Relaxed structures from a DFT study of Ti at the coincidence interface of Mo(001) with TiN(001)

They can include metastable forms and reference structures, such as a clean host or a free molecule. Learned potentials proposed many of the starting structures, and made any amorphous part.

A periodic cell (127 Mo and 1 Ti atoms), relaxed in r2SCAN:
128
Lattice="12.6031 0 0 0 12.6031 0 0 0 12.6031" pbc="T T T"
Ti 0 0 0
Mo 3.14 0.001 0
Mo 6.301 0.001 0
Mo 9.463 0.001 -0.001
Mo 0 3.14 0
Mo 3.152 3.153 -0.001
Mo 6.301 3.151 0
Mo 9.45 3.153 0
Mo 0 6.302 0
Mo 3.15 6.302 0
Mo 6.301 6.302 0
Mo 9.452 6.302 0
Mo -0.001 9.464 0
Mo 3.152 9.452 -0.001
Mo 6.301 9.453 -0.001
Mo 9.451 9.451 0
Mo 1.582 1.583 1.582
Mo 4.728 1.575 1.574
Mo 7.874 1.575 1.574
Mo 11.021 1.583 1.582
Mo 1.574 4.729 1.573
Mo 4.725 4.726 1.575
Mo 7.878 4.726 1.575
Mo 11.029 4.729 1.574
Mo 1.574 7.875 1.574
Mo 4.725 7.879 1.575
Mo 7.878 7.878 1.575
Mo 11.028 7.875 1.574
Mo 1.582 11.021 1.581
Mo 4.728 11.03 1.574
Mo 7.874 11.029 1.574
Mo 11.02 11.021 1.583
Mo -0.001 0.001 3.14
Mo 3.147 3.148 3.146
Mo 9.456 3.148 3.147
Mo 6.301 3.151 3.15
Mo 3.149 6.302 3.149
Mo 9.453 6.302 3.149
Mo 3.146 9.457 3.147
Mo 6.301 9.454 3.149
Mo 9.456 9.457 3.147
Mo 3.152 0.001 3.152
Mo 6.301 0.001 3.15
Mo 9.45 0 3.152
Mo 0 3.153 3.152
Mo 0 6.302 3.15
Mo 6.301 6.302 3.152
Mo -0.001 9.452 3.152
Mo 1.574 1.575 4.728
Mo 4.725 1.576 4.724
Mo 7.878 1.576 4.725
Mo 11.028 1.575 4.728
Mo 1.575 4.726 4.724
Mo 4.726 4.728 4.726
Mo 7.875 4.728 4.726
Mo 11.027 4.726 4.724
Mo 1.575 7.879 4.725
Mo 4.726 7.877 4.726
Mo 7.876 7.877 4.726
Mo 11.027 7.878 4.725
Mo 1.574 11.029 4.728
Mo 4.725 11.028 4.724
Mo 7.878 11.028 4.725
Mo 11.028 11.029 4.729
Mo 0 0.001 6.301
Mo 3.15 0.001 6.301
Mo 6.301 0.001 6.301
Mo 9.453 0.001 6.301
Mo 0 3.151 6.301
Mo 3.149 3.151 6.301
Mo 6.301 3.153 6.301
Mo 9.453 3.15 6.301
Mo 0 6.302 6.301
Mo 3.152 6.302 6.301
Mo 6.301 6.302 6.301
Mo 9.45 6.302 6.301
Mo 0 9.453 6.301
Mo 3.149 9.454 6.301
Mo 6.301 9.451 6.301
Mo 9.453 9.454 6.301
Mo 1.574 1.575 7.874
Mo 4.725 1.576 7.877
Mo 7.878 1.576 7.878
Mo 11.028 1.575 7.874
Mo 1.575 4.726 7.878
Mo 4.727 4.728 7.876
Mo 7.876 4.728 7.876
Mo 11.027 4.726 7.878
Mo 1.575 7.878 7.878
Mo 4.727 7.877 7.876
Mo 7.876 7.876 7.876
Mo 11.027 7.878 7.878
Mo 1.574 11.029 7.874
Mo 4.725 11.028 7.878
Mo 7.878 11.028 7.878
Mo 11.028 11.029 7.875
Mo 0 0.001 9.463
Mo 3.152 0.001 9.45
Mo 6.301 0.001 9.452
Mo 9.451 0.001 9.45
Mo 3.147 3.148 9.456
Mo 9.456 3.148 9.456
Mo 0 3.153 9.45
Mo 6.301 3.151 9.453
Mo -0.001 6.302 9.452
Mo 3.149 6.302 9.453
Mo 6.301 6.302 9.45
Mo 9.453 6.302 9.453
Mo 0 9.452 9.451
Mo 3.147 9.457 9.456
Mo 6.301 9.454 9.453
Mo 9.456 9.456 9.456
Mo 1.583 1.584 11.019
Mo 4.728 1.575 11.028
Mo 7.874 1.575 11.029
Mo 11.02 1.583 11.021
Mo 1.574 4.729 11.028
Mo 4.725 4.726 11.027
Mo 7.878 4.726 11.027
Mo 11.029 4.729 11.028
Mo 1.574 7.875 11.028
Mo 4.725 7.878 11.027
Mo 7.878 7.878 11.027
Mo 11.028 7.875 11.029
Mo 1.582 11.021 11.02
Mo 4.728 11.029 11.028
Mo 7.874 11.029 11.029
Mo 11.02 11.021 11.021

A periodic cell (128 Mo and 1 Ti atoms), relaxed in r2SCAN:
129
Lattice="12.6031 0 0 0 12.6031 0 0 0 12.6031" pbc="T T T"
Mo 3.156 -0.001 0.003
Mo 0.021 3.139 0.003
Mo 3.17 3.148 0.003
Mo 9.486 3.115 0.004
Mo 0.008 6.294 0.002
Mo 3.057 6.287 0.016
Mo 0 9.446 0.003
Mo 9.453 9.433 0.001
Mo 3.146 9.457 -0.001
Mo 6.314 9.546 0.013
Mo 0.007 12.595 0.003
Mo 6.308 12.594 0.002
Mo 9.463 12.58 0.003
Ti 7.014 5.582 0.256
Mo 7.904 1.519 1.596
Mo 11.057 1.546 1.572
Mo 1.592 1.569 1.576
Mo 4.731 1.556 1.587
Mo 1.59 4.713 1.585
Mo 4.754 4.722 1.583
Mo 11.086 4.699 1.594
Mo 7.882 7.848 1.581
Mo 1.56 7.879 1.591
Mo 11.048 7.872 1.586
Mo 1.583 11.021 1.576
Mo 4.724 11.043 1.59
Mo 7.892 11.013 1.584
Mo 11.034 11.011 1.577
Mo 4.629 7.973 1.8
Mo 8.103 4.505 1.888
Mo 9.453 9.435 3.15
Mo 3.157 0.004 3.155
Mo 0.032 3.13 3.163
Mo 3.167 3.15 3.15
Mo 6.292 3.096 3.195
Mo 9.541 3.062 3.228
Mo 0.015 6.291 3.159
Mo 3.132 6.286 3.184
Mo 6.309 6.293 3.16
Mo 9.509 6.31 3.196
Mo 12.598 9.445 3.156
Mo 3.124 9.478 3.192
Mo 6.316 9.47 3.181
Mo 0.011 12.59 3.151
Mo 6.311 12.588 3.159
Mo 9.471 12.571 3.162
Mo 7.889 1.546 4.747
Mo 11.059 1.544 4.741
Mo 1.59 1.57 4.728
Mo 4.731 1.569 4.731
Mo 1.587 4.715 4.731
Mo 4.738 4.72 4.735
Mo 11.054 4.714 4.748
Mo 1.573 7.872 4.736
Mo 7.882 7.864 4.734
Mo 11.034 7.872 4.73
Mo 1.57 11.033 4.725
Mo 4.732 11.031 4.734
Mo 7.888 11.014 4.73
Mo 11.033 11.014 4.729
Mo 7.891 4.71 4.775
Mo 4.728 7.875 4.768
Mo 0 -0.001 6.299
Mo 3.155 0.009 6.298
Mo 0.022 3.146 6.307
Mo 3.164 3.148 6.304
Mo 6.31 3.139 6.312
Mo 9.473 3.129 6.316
Mo 0.006 6.296 6.304
Mo 3.153 6.292 6.299
Mo 6.311 6.291 6.306
Mo 9.463 6.292 6.311
Mo 6.311 9.449 6.297
Mo 9.454 9.439 6.302
Mo 12.592 9.449 6.299
Mo 3.144 9.459 6.289
Mo 6.307 12.596 6.303
Mo 9.455 12.581 6.307
Mo 4.731 7.871 7.828
Mo 1.583 1.574 7.876
Mo 4.731 1.573 7.878
Mo 7.885 1.557 7.874
Mo 11.045 1.555 7.879
Mo 1.584 4.712 7.877
Mo 4.739 4.721 7.88
Mo 7.891 4.71 7.854
Mo 11.045 4.715 7.873
Mo 1.557 7.873 7.854
Mo 7.881 7.862 7.879
Mo 11.028 7.869 7.877
Mo 1.552 11.05 7.859
Mo 4.728 11.046 7.855
Mo 7.889 11.017 7.876
Mo 11.026 11.018 7.877
Mo 3.147 0.025 9.447
Mo 6.299 3.116 9.435
Mo 9.483 3.119 9.427
Mo 0 6.293 9.449
Mo 3.105 6.275 9.406
Mo 9.486 6.304 9.433
Mo 6.327 9.496 9.404
Mo 12.577 9.456 9.445
Mo 3.037 9.565 9.35
Mo 6.309 12.601 9.449
Mo 0 -0.001 9.454
Mo 0.014 3.141 9.452
Mo 3.163 3.149 9.457
Mo 6.322 6.279 9.463
Mo 9.455 9.439 9.456
Mo 9.462 12.589 9.452
Mo 4.475 8.125 10.648
Mo 8.008 4.592 10.848
Mo 7.896 1.53 11.022
Mo 1.584 1.574 11.03
Mo 4.728 1.562 11.023
Mo 11.039 1.561 11.029
Mo 1.576 4.713 11.023
Mo 4.746 4.705 11.034
Mo 11.07 4.705 11.021
Mo 1.539 7.886 11.014
Mo 7.897 7.853 11.032
Mo 11.039 7.872 11.022
Mo 1.558 11.044 11.04
Mo 7.888 11.024 11.021
Mo 11.027 11.017 11.031
Mo 4.715 11.063 11.012
Mo 5.572 7.036 12.311
Mo 6.312 3.036 12.601
Mo 9.565 6.29 12.601

A periodic cell (73 Mo, 36 N and 37 Ti atoms), relaxed in r2SCAN with the first 26 atoms held:
146
Lattice="6.3013 6.3013 0 -6.3013 6.3013 0 -0.3913 -0.3913 23.6406" pbc="T T T"
Ti 0.128 2.231 19.224
N -2.032 6.373 19.151
Ti 2.118 4.221 19.257
N -4.114 4.291 19.339
Ti 0.077 6.375 19.267
Ti -2.03 8.482 19.267
Ti 2.101 8.51 19.252
Ti 0.106 10.506 19.252
Ti -2.035 4.213 19.351
N 0.045 4.298 19.352
N 4.235 4.281 19.358
N 2.178 6.338 19.358
Ti -4.191 6.37 19.351
Ti 4.269 6.372 19.354
N 0.043 8.448 19.354
N -4.107 8.45 19.352
N 0.029 0.049 19.465
N -2.054 2.132 19.465
Mo -3.588 4.816 21.495
Mo -0.289 4.812 21.5
Mo 2.977 5.08 21.509
Mo -3.592 8.115 21.5
Mo -0.277 8.128 21.508
Mo -0.518 1.585 21.584
Mo 3.044 7.966 21.555
Mo -0.438 11.449 21.555
Mo 0.068 2.175 0.99
Mo -3.087 5.322 0.976
Mo 0.055 5.325 0.969
Mo 3.195 5.301 0.978
Mo -3.082 8.463 0.973
Mo 0.049 8.458 0.971
Mo 3.191 8.473 0.994
Mo 0.065 11.6 0.994
Mo -1.52 3.749 2.522
Mo 1.633 3.742 2.515
Mo -4.663 6.89 2.525
Mo -1.518 6.892 2.506
Mo 1.625 6.89 2.523
Mo -1.521 10.036 2.524
Mo 1.631 10.041 2.533
Mo 4.781 6.89 2.573
Mo 0.058 2.169 4.113
Mo -3.094 5.318 4.131
Mo 0.056 5.326 4.123
Mo 3.206 5.316 4.132
Mo -3.087 8.468 4.129
Mo 0.055 8.467 4.131
Mo 3.2 8.469 4.137
Mo 0.057 11.61 4.135
Mo -1.525 3.753 5.661
Mo 1.639 3.754 5.66
Mo -4.663 6.887 5.666
Mo -1.521 6.893 5.686
Mo 1.634 6.892 5.688
Mo 4.771 6.884 5.684
Mo 1.634 10.048 5.698
Mo -1.522 10.05 5.695
Mo 0.057 2.171 7.187
Mo 0.055 8.473 7.234
Mo -3.091 5.32 7.288
Mo 3.208 5.317 7.286
Mo 0.057 5.359 7.277
Mo -3.053 8.469 7.286
Mo 3.168 8.469 7.285
Mo 0.058 11.588 7.281
Mo -1.402 3.629 8.736
Mo 1.519 3.629 8.736
Mo -4.79 7.018 8.741
Mo 4.908 7.018 8.746
Mo -1.607 6.811 8.863
Mo 1.726 6.807 8.858
Mo -1.604 10.135 8.871
Mo 1.721 10.138 8.867
Mo 0.064 8.469 9.966
Mo 0.055 2.197 10.548
Mo -2.715 8.459 10.649
Mo 0.059 11.261 10.622
Ti 0.061 5.692 10.68
Mo 2.821 8.457 10.654
Mo -2.194 4.348 11.002
Mo 2.311 4.352 11.004
Mo -4.007 6.23 10.991
Mo 4.12 6.234 10.998
Ti 0.061 8.468 12.578
N 0.059 6.349 12.827
N -2.053 8.458 12.825
N 2.171 8.456 12.842
N 0.056 10.578 12.836
N 0.055 2.155 12.895
Ti 0.057 0.112 12.979
Ti -1.985 2.154 12.987
Ti 2.1 2.156 12.99
Ti -4.203 4.205 13.007
Ti 0.061 4.202 12.993
N -2.045 4.255 13.027
N 2.162 4.256 13.035
N -4.14 6.356 13.018
Ti -1.982 6.409 12.993
Ti 2.102 6.408 13.006
N 4.257 6.357 13.031
Ti -1.983 10.509 13.005
Ti -2.039 4.253 15.048
Ti -4.149 6.359 15.048
N -2.045 6.358 15.039
Ti 0.061 6.383 15.038
Ti -2.014 8.464 15.042
N 0.06 8.462 15.025
N -2.054 2.157 15.092
Ti 0.058 2.16 15.125
N -4.14 4.262 15.069
N 0.056 4.268 15.082
Ti 2.154 4.254 15.066
N 4.259 4.263 15.07
N -6.243 6.349 15.089
N 2.163 6.361 15.069
Ti 4.264 6.362 15.067
N -4.129 8.457 15.079
Ti 2.131 8.463 15.068
Ti 0.059 10.537 15.073
Ti 0.041 0.056 17.247
Ti -2.047 2.142 17.245
N 0.056 2.159 17.193
N -2.044 4.249 17.207
Ti -4.126 4.277 17.18
Ti 0.039 4.281 17.201
N 2.159 4.262 17.185
Ti 4.261 4.286 17.197
N -4.155 6.359 17.208
Ti -2.048 6.355 17.186
N 0.065 6.364 17.183
Ti 2.183 6.364 17.2
N 4.262 6.365 17.227
Ti -4.123 8.441 17.197
Ti 0.046 8.448 17.2
N -2.039 8.469 17.179
N 2.159 8.462 17.182
N 0.059 10.562 17.184
Mo -1.913 6.495 22.945
Mo 1.241 3.347 22.988
Mo -1.91 3.37 23.025
Mo -5.039 6.498 23.025
Mo 1.222 6.501 22.986
Mo -1.907 9.63 22.988
Mo 1.231 9.639 22.998
Mo 4.383 6.489 23.175

A periodic cell (73 Mo, 36 N and 37 Ti atoms), relaxed in r2SCAN with the first 26 atoms held:
146
Lattice="6.3013 6.3013 0 -6.3013 6.3013 0 -0.3913 -0.3913 23.6406" pbc="T T T"
Ti 0.128 2.231 19.224
N -2.032 6.373 19.151
Ti 2.118 4.221 19.257
N -4.114 4.291 19.339
Ti 0.077 6.375 19.267
Ti -2.03 8.482 19.267
Ti 2.101 8.51 19.252
Ti 0.106 10.506 19.252
Ti -2.035 4.213 19.351
N 0.045 4.298 19.352
N 4.235 4.281 19.358
N 2.178 6.338 19.358
Ti -4.191 6.37 19.351
Ti 4.269 6.372 19.354
N 0.043 8.448 19.354
N -4.107 8.45 19.352
N 0.029 0.049 19.465
N -2.054 2.132 19.465
Mo -3.588 4.816 21.495
Mo -0.289 4.812 21.5
Mo 2.977 5.08 21.509
Mo -3.592 8.115 21.5
Mo -0.277 8.128 21.508
Mo -0.518 1.585 21.584
Mo 3.044 7.966 21.555
Mo -0.438 11.449 21.555
Mo 0.064 2.171 0.99
Mo -3.091 5.317 0.976
Mo 0.051 5.321 0.971
Mo 3.191 5.296 0.978
Mo -3.085 8.458 0.973
Mo 0.045 8.452 0.971
Mo 3.187 8.468 0.993
Mo 0.061 11.596 0.993
Mo -1.525 3.743 2.522
Mo 1.628 3.736 2.516
Mo -4.668 6.884 2.525
Mo -1.524 6.885 2.507
Mo 1.619 6.883 2.523
Mo -1.526 10.029 2.525
Mo 1.625 10.034 2.532
Mo 4.776 6.883 2.571
Mo 0.052 2.161 4.113
Mo -3.101 5.31 4.131
Mo 0.05 5.318 4.128
Mo 3.199 5.308 4.131
Mo -3.094 8.46 4.127
Mo 0.049 8.46 4.131
Mo 3.193 8.462 4.132
Mo 0.051 11.603 4.136
Mo -1.535 3.742 5.661
Mo 1.632 3.745 5.665
Mo -4.672 6.876 5.666
Mo -1.531 6.883 5.691
Mo 1.628 6.883 5.687
Mo 4.764 6.877 5.677
Mo -1.531 10.04 5.695
Mo 1.625 10.036 5.69
Mo 0.048 2.16 7.186
Mo 0.042 8.46 7.234
Mo -3.099 5.311 7.288
Mo 3.2 5.308 7.285
Mo 0.051 5.352 7.286
Mo -3.067 8.461 7.279
Mo 3.162 8.46 7.274
Mo 0.051 11.573 7.286
Mo -1.408 3.621 8.737
Mo 1.503 3.612 8.742
Mo -4.797 7.011 8.741
Mo 4.892 7 8.741
Mo -1.615 6.803 8.871
Mo 1.712 6.791 8.858
Mo -1.618 10.121 8.871
Mo 1.715 10.131 8.856
Mo 0.064 8.466 9.965
Mo 0.013 2.156 10.549
Mo -2.745 8.464 10.619
Mo 0.063 11.229 10.65
Mo 0.067 5.706 10.662
Ti 2.83 8.462 10.674
Mo -2.13 4.41 11.002
Mo 2.285 4.404 10.992
Mo -4.018 6.217 10.99
Mo 4.169 6.211 11.01
Ti 0.058 8.464 12.577
N 0.063 6.351 12.83
N -2.058 8.462 12.816
N 2.173 8.46 12.843
N 0.061 10.574 12.843
N 0.057 2.157 12.895
Ti 0.064 0.117 12.986
Ti -1.988 2.16 12.99
Ti 2.105 2.163 12.982
Ti -4.19 4.2 13.005
Ti 0.067 4.2 12.99
N -2.036 4.264 13.027
N 2.165 4.264 13.026
N -4.138 6.358 13.018
Ti -1.987 6.422 12.995
Ti 2.116 6.421 13.006
N 4.266 6.359 13.04
Ti -1.987 10.505 13.005
Ti -2.037 4.255 15.048
Ti -4.145 6.363 15.048
N -2.043 6.36 15.04
Ti 0.062 6.389 15.042
Ti -2.016 8.466 15.048
N 0.061 8.464 15.026
N -2.048 2.16 15.094
Ti 0.06 2.161 15.124
N -4.139 4.264 15.068
N 0.059 4.274 15.08
Ti 2.157 4.257 15.066
N 4.261 4.265 15.07
N -6.24 6.35 15.093
N 2.164 6.362 15.069
Ti 4.267 6.366 15.067
N -4.128 8.46 15.075
Ti 2.136 8.464 15.063
Ti 0.06 10.536 15.069
Ti 0.043 0.057 17.247
Ti -2.045 2.144 17.25
N 0.058 2.16 17.193
N -2.043 4.25 17.207
Ti -4.126 4.278 17.182
Ti 0.04 4.283 17.197
N 2.161 4.263 17.186
Ti 4.262 4.287 17.198
N -4.153 6.36 17.208
Ti -2.048 6.357 17.184
N 0.067 6.365 17.179
Ti 2.184 6.364 17.2
N 4.263 6.367 17.226
Ti -4.123 8.443 17.196
N -2.038 8.47 17.181
Ti 0.048 8.45 17.2
N 2.16 8.464 17.185
N 0.06 10.563 17.182
Mo -1.915 6.493 22.946
Mo 1.239 3.344 22.989
Mo -1.912 3.367 23.025
Mo -5.04 6.496 23.026
Mo 1.219 6.497 22.986
Mo -1.909 9.628 22.988
Mo 1.229 9.637 22.997
Mo 4.381 6.487 23.174

A periodic cell (73 Mo, 36 N and 37 Ti atoms), relaxed in r2SCAN with the first 26 atoms held:
146
Lattice="6.3013 6.3013 0 -6.3013 6.3013 0 -0.3913 -0.3913 23.6406" pbc="T T T"
Ti 0.128 2.231 19.224
N -2.032 6.373 19.151
Ti 2.118 4.221 19.257
N -4.114 4.291 19.339
Ti 0.077 6.375 19.267
Ti -2.03 8.482 19.267
Ti 2.101 8.51 19.252
Ti 0.106 10.506 19.252
Ti -2.035 4.213 19.351
N 0.045 4.298 19.352
N 4.235 4.281 19.358
N 2.178 6.338 19.358
Ti -4.191 6.37 19.351
Ti 4.269 6.372 19.354
N 0.043 8.448 19.354
N -4.107 8.45 19.352
N 0.029 0.049 19.465
N -2.054 2.132 19.465
Mo -3.588 4.816 21.495
Mo -0.289 4.812 21.5
Mo 2.977 5.08 21.509
Mo -3.592 8.115 21.5
Mo -0.277 8.128 21.508
Mo -0.518 1.585 21.584
Mo 3.044 7.966 21.555
Mo -0.438 11.449 21.555
Mo 0.068 2.171 0.994
Mo -3.088 5.317 0.982
Mo 0.054 5.32 0.974
Mo 3.194 5.297 0.984
Mo -3.083 8.459 0.976
Mo 0.048 8.453 0.976
Mo 3.191 8.469 0.997
Mo 0.064 11.597 0.997
Mo -1.521 3.744 2.528
Mo 1.633 3.736 2.52
Mo -4.663 6.884 2.528
Mo -1.519 6.886 2.508
Mo 1.624 6.883 2.527
Mo -1.521 10.029 2.527
Mo 1.629 10.035 2.535
Mo 4.779 6.883 2.575
Mo 0.057 2.162 4.12
Mo -3.095 5.311 4.149
Mo 0.054 5.32 4.132
Mo 3.204 5.309 4.149
Mo -3.087 8.461 4.133
Mo 0.054 8.46 4.14
Mo 3.197 8.462 4.14
Mo 0.056 11.602 4.141
Mo -1.53 3.745 5.674
Mo 1.641 3.747 5.672
Mo -4.663 6.876 5.673
Mo -1.522 6.886 5.691
Mo 1.632 6.885 5.696
Mo 4.768 6.874 5.689
Mo -1.522 10.039 5.696
Mo 1.63 10.036 5.698
Mo 0.055 2.162 7.188
Mo -3.094 5.312 7.32
Mo 0.055 5.346 7.286
Mo 3.206 5.309 7.317
Mo -3.061 8.462 7.285
Mo 0.052 8.46 7.253
Mo 3.171 8.462 7.285
Mo 0.056 11.579 7.286
Mo -1.402 3.62 8.733
Mo 1.515 3.619 8.733
Mo -4.788 7.005 8.732
Mo 4.897 7.004 8.736
Mo -1.587 6.819 8.885
Mo 1.699 6.817 8.885
Mo -1.589 10.106 8.886
Mo 1.702 10.106 8.883
Ti 0.06 8.465 10.056
Mo 0.053 2.156 10.56
Mo 0.06 5.615 10.591
Mo -2.797 8.463 10.582
Mo 2.905 8.461 10.591
Mo 0.058 11.313 10.587
Mo -2.18 4.393 11.003
Mo 2.29 4.397 11.003
Mo -4.012 6.225 11.002
Mo 4.126 6.228 11.01
N 0.058 6.338 12.811
N -2.065 8.462 12.806
N 2.183 8.46 12.828
N 0.056 10.586 12.828
N 0.055 2.157 12.899
Ti 0.061 8.462 12.879
Ti 0.056 0.104 12.979
Ti -1.999 2.16 12.981
Ti 2.112 2.163 12.983
Ti -4.209 4.195 12.983
Ti 0.059 4.214 12.983
N -2.045 4.262 13.021
N 2.16 4.262 13.028
N -4.143 6.36 13.02
Ti -1.977 6.427 12.971
Ti 2.096 6.425 12.982
N 4.258 6.361 13.034
Ti -1.978 10.497 12.98
Ti -2.044 4.259 15.046
Ti -4.145 6.359 15.046
N -2.043 6.362 15.034
Ti 0.061 6.364 15.041
Ti -2.037 8.466 15.042
N 0.059 8.463 15.001
N -2.049 2.16 15.087
Ti 0.057 2.161 15.13
N -4.143 4.261 15.063
N 0.057 4.267 15.074
Ti 2.159 4.261 15.065
N 4.261 4.262 15.063
N -6.244 6.356 15.088
N 2.159 6.364 15.064
Ti 4.259 6.361 15.066
N -4.137 8.46 15.074
Ti 2.154 8.463 15.067
Ti 0.057 10.558 15.068
Ti 0.04 0.056 17.245
Ti -2.048 2.143 17.246
N 0.057 2.16 17.192
Ti -4.124 4.28 17.189
N -2.045 4.25 17.206
Ti 0.038 4.284 17.197
N 2.16 4.263 17.185
Ti 4.259 4.289 17.207
N -4.155 6.36 17.207
Ti -2.052 6.353 17.189
N 0.065 6.363 17.177
Ti 2.186 6.362 17.206
N 4.262 6.366 17.227
Ti -4.122 8.442 17.196
Ti 0.046 8.449 17.169
N -2.041 8.47 17.177
N 2.16 8.463 17.18
N 0.058 10.564 17.18
Mo -1.914 6.492 22.945
Mo 1.241 3.344 22.991
Mo -1.91 3.367 23.027
Mo -5.04 6.495 23.026
Mo 1.221 6.497 22.987
Mo -1.907 9.626 22.988
Mo 1.231 9.635 22.999
Mo 4.383 6.487 23.175

A periodic cell (73 Mo, 36 N and 37 Ti atoms), relaxed in r2SCAN with the first 26 atoms held:
146
Lattice="6.3013 6.3013 0 -6.3013 6.3013 0 -0.3913 -0.3913 23.6406" pbc="T T T"
Ti 0.128 2.231 19.224
N -2.032 6.373 19.151
Ti 2.118 4.221 19.257
N -4.114 4.291 19.339
Ti 0.077 6.375 19.267
Ti -2.03 8.482 19.267
Ti 2.101 8.51 19.252
Ti 0.106 10.506 19.252
Ti -2.035 4.213 19.351
N 0.045 4.298 19.352
N 4.235 4.281 19.358
N 2.178 6.338 19.358
Ti -4.191 6.37 19.351
Ti 4.269 6.372 19.354
N 0.043 8.448 19.354
N -4.107 8.45 19.352
N 0.029 0.049 19.465
N -2.054 2.132 19.465
Mo -3.588 4.816 21.495
Mo -0.289 4.812 21.5
Mo 2.977 5.08 21.509
Mo -3.592 8.115 21.5
Mo -0.277 8.128 21.508
Mo -0.518 1.585 21.584
Mo 3.044 7.966 21.555
Mo -0.438 11.449 21.555
Mo 0.067 2.173 0.992
Mo -3.089 5.32 0.979
Mo 0.054 5.324 0.972
Mo 3.193 5.299 0.98
Mo -3.082 8.462 0.975
Mo 0.047 8.455 0.974
Mo 3.19 8.471 0.996
Mo 0.063 11.598 0.995
Mo -1.522 3.747 2.526
Mo 1.632 3.741 2.519
Mo -4.664 6.888 2.527
Mo -1.52 6.89 2.51
Mo 1.622 6.888 2.527
Mo -1.522 10.032 2.528
Mo 1.629 10.038 2.536
Mo 4.778 6.887 2.575
Mo 0.055 2.167 4.117
Mo -3.097 5.315 4.136
Mo 0.054 5.324 4.127
Mo 3.203 5.313 4.134
Mo -3.088 8.465 4.13
Mo 0.054 8.464 4.14
Mo 3.196 8.465 4.137
Mo 0.054 11.606 4.138
Mo -1.531 3.75 5.668
Mo 1.639 3.751 5.67
Mo -4.668 6.884 5.669
Mo -1.525 6.889 5.696
Mo 1.632 6.889 5.698
Mo 4.767 6.88 5.688
Mo -1.525 10.045 5.704
Mo 1.63 10.044 5.702
Mo 0.058 2.163 7.186
Mo -3.099 5.32 7.293
Mo 3.207 5.312 7.284
Mo 0.053 5.356 7.282
Mo -3.056 8.47 7.285
Mo 0.05 8.467 7.261
Mo 3.166 8.468 7.281
Mo 0.052 11.579 7.286
Mo -1.39 3.615 8.735
Mo 1.503 3.622 8.741
Mo -4.788 7.012 8.723
Mo 4.901 7.02 8.745
Mo -1.618 6.809 8.876
Mo 1.73 6.79 8.873
Mo -1.614 10.134 8.896
Mo 1.718 10.141 8.871
Mo 0.078 8.452 9.987
Mo 0.091 2.124 10.561
Mo 0.046 5.711 10.648
Mo -2.75 8.481 10.597
Mo 2.82 8.479 10.639
Mo 0.044 11.274 10.594
Mo -2.135 4.352 11.001
Mo 2.273 4.409 10.997
Ti -4.024 6.241 10.988
Mo 4.116 6.246 11.002
Ti 0.059 8.465 12.55
N 0.053 6.354 12.83
N -2.054 8.466 12.812
N 2.168 8.466 12.843
N 0.054 10.576 12.829
N 0.059 2.154 12.899
Ti 0.058 0.109 12.977
Ti -1.985 2.158 12.987
Ti 2.108 2.162 12.982
Ti -4.202 4.212 13.001
Ti 0.062 4.201 12.989
N -2.041 4.26 13.021
N 2.161 4.267 13.025
N -4.14 6.359 12.993
Ti -1.994 6.422 12.989
Ti 2.101 6.424 13.011
N 4.255 6.362 13.029
Ti -1.986 10.51 12.995
Ti -2.04 4.256 15.044
Ti -4.147 6.361 15.038
N -2.045 6.359 15.037
Ti 0.059 6.39 15.042
Ti -2.015 8.466 15.041
N 0.059 8.465 15.03
N -2.053 2.161 15.09
Ti 0.062 2.159 15.12
N -4.14 4.264 15.066
N 0.056 4.273 15.078
Ti 2.154 4.255 15.062
N 4.259 4.265 15.063
N -6.242 6.35 15.089
N 2.162 6.363 15.071
Ti 4.266 6.366 15.063
N -4.129 8.459 15.075
Ti 2.131 8.466 15.068
Ti 0.059 10.536 15.067
Ti 0.043 0.057 17.244
Ti -2.046 2.143 17.246
N 0.057 2.16 17.19
Ti -4.127 4.278 17.177
N -2.045 4.25 17.206
Ti 0.04 4.282 17.196
N 2.16 4.262 17.184
Ti 4.261 4.288 17.197
N -4.154 6.36 17.21
Ti -2.049 6.356 17.183
N 0.065 6.365 17.18
Ti 2.183 6.364 17.194
N 4.263 6.366 17.226
Ti -4.124 8.441 17.194
N -2.04 8.471 17.177
Ti 0.046 8.451 17.201
N 2.159 8.464 17.183
N 0.059 10.563 17.18
Mo -1.914 6.495 22.947
Mo 1.241 3.346 22.991
Mo -1.91 3.369 23.027
Mo -5.039 6.497 23.026
Mo 1.222 6.499 22.989
Mo -1.907 9.63 22.99
Mo 1.232 9.638 22.999
Mo 4.383 6.489 23.177
